Relaxed structures: P42/nmc ZrO2(100) on Pnma GeS(001)

2 cells of ZrO2(100) on 1 of GeS(001), with [010] along [010]; the film is strained by +1.1% and +0.2% in the plane and +0.0% along its normal. The learned potential PET-MAD placed the film on the substrate, for up to three pairs of terminations. DFT then relaxed up to 6 Å on each side of the interface, with the rest of the substrate held and the rest of the film rigid, and the same atoms of each slab alone.

The strained slab of P42/nmc ZrO2(100) alone (44 O and 22 Zr atoms), relaxed in r2SCAN+rVV10:
66
Lattice="3.6021 0 0 0 10.5188 0 0 0 32" pbc="T T F"
O 0.888 4.055 6.923
O 0.888 9.314 6.923
O 0.888 1.585 6.981
O 0.888 6.845 6.981
Zr 2.689 2.91 7.26
Zr 2.689 8.17 7.26
Zr 0.888 0.223 8.505
Zr 0.888 5.482 8.505
O 2.689 1.598 8.794
O 2.689 4.276 8.77
O 2.689 6.857 8.794
O 2.689 9.535 8.77
O 0.888 0.773 10.567
O 0.889 6.033 10.567
Zr 2.688 2.441 10.723
O 0.887 3.386 10.723
Zr 2.688 7.7 10.723
O 0.887 8.646 10.723
O 2.689 1.349 12.403
O 2.688 3.978 12.404
Zr 0.888 4.995 12.403
O 2.689 6.608 12.403
O 2.688 9.238 12.404
Zr 0.888 10.255 12.403
O 0.887 0.752 14.203
Zr 2.688 2.365 14.203
O 0.888 3.381 14.201
O 0.887 6.011 14.203
Zr 2.688 7.624 14.203
O 0.888 8.641 14.201
O 2.689 1.349 16
O 2.688 3.978 16.001
Zr 0.888 4.995 16
O 2.689 6.608 16
O 2.688 9.238 16.001
Zr 0.888 10.255 16
O 0.887 0.752 17.8
Zr 2.688 2.365 17.8
O 0.888 3.381 17.798
O 0.887 6.011 17.8
Zr 2.688 7.624 17.8
O 0.888 8.641 17.798
O 2.689 1.349 19.597
O 2.688 3.978 19.598
Zr 0.888 4.995 19.598
O 2.689 6.608 19.597
O 2.688 9.238 19.598
Zr 0.888 10.255 19.598
Zr 2.686 2.437 21.274
O 0.887 3.378 21.274
Zr 2.686 7.696 21.274
O 0.887 8.638 21.274
O 0.89 0.764 21.435
O 0.89 6.024 21.435
O 2.691 1.616 23.205
O 2.691 4.294 23.248
O 2.691 6.875 23.205
O 2.691 9.554 23.248
Zr 0.891 0.232 23.508
Zr 0.891 5.492 23.508
Zr 2.69 2.918 24.748
Zr 2.69 8.177 24.748
O 0.889 1.59 25.036
O 0.889 6.849 25.036
O 0.889 4.052 25.095
O 0.889 9.312 25.095
